Relaxed structures from a DFT study of NH3 adsorbed on bare GaSb(110)

They can include metastable forms and reference structures, such as a clean host or a free molecule. Learned potentials proposed many of the starting structures, and made any amorphous part.

A slab (Ga30H3NSb30), relaxed in r2SCAN+rVV10 with the first 24 atoms held:
64
Lattice="12.9496 0 0 0 12.209 0 0 0 26" pbc="T T F"
Sb 2.157 4.775 5.002
Sb 6.475 4.777 5
Sb 10.793 4.775 5.002
Sb 2.159 10.876 5
Sb 6.475 10.875 5.001
Sb 10.791 10.876 5
Ga 0 3.484 5.759
Ga 4.317 3.487 5.758
Ga 8.633 3.487 5.758
Ga 0 9.585 5.756
Ga 4.316 9.586 5.758
Ga 8.633 9.586 5.758
Sb 0 1.48 7.437
Sb 4.318 1.482 7.436
Sb 8.632 1.482 7.436
Ga 2.156 6.043 7.356
Ga 6.475 6.041 7.355
Ga 10.794 6.043 7.356
Sb 0 7.59 7.443
Sb 4.316 7.584 7.438
Sb 8.634 7.584 7.438
Ga 2.16 12.147 7.351
Ga 6.475 12.145 7.352
Ga 10.789 12.147 7.351
Ga 0 3.036 9.589
Ga 4.315 3.037 9.59
Ga 8.632 3.05 9.571
Sb 2.157 4.584 9.593
Sb 6.47 4.584 9.592
Sb 10.795 4.583 9.591
Ga 0.003 9.142 9.592
Ga 4.314 9.135 9.589
Ga 8.632 9.129 9.593
Sb 2.16 10.684 9.588
Sb 6.474 10.673 9.58
Sb 10.79 10.675 9.579
Sb 4.322 1.486 11.744
Sb 8.631 1.516 11.701
Sb 12.943 1.485 11.743
Sb 4.327 7.584 11.743
Sb 8.632 7.562 11.74
Sb 12.937 7.588 11.743
Ga 10.793 6.018 11.847
Ga 2.156 6.056 11.826
Ga 2.158 12.161 11.812
Ga 6.495 12.164 11.786
Ga 10.768 12.166 11.784
Ga 6.472 6.015 11.852
Ga 4.322 3.488 13.433
Ga 12.942 3.488 13.43
Ga 0.014 9.594 13.417
Ga 4.297 9.59 13.416
Ga 8.63 9.571 13.402
Ga 8.631 3.257 13.674
Sb 6.477 10.874 14.139
Sb 10.782 10.877 14.139
Sb 6.49 4.746 14.185
Sb 10.773 4.747 14.178
Sb 2.156 4.774 14.171
Sb 2.157 10.899 14.179
H 7.829 1.257 15.237
H 9.463 1.265 15.225
N 8.643 1.871 15.278
H 8.647 2.33 16.184
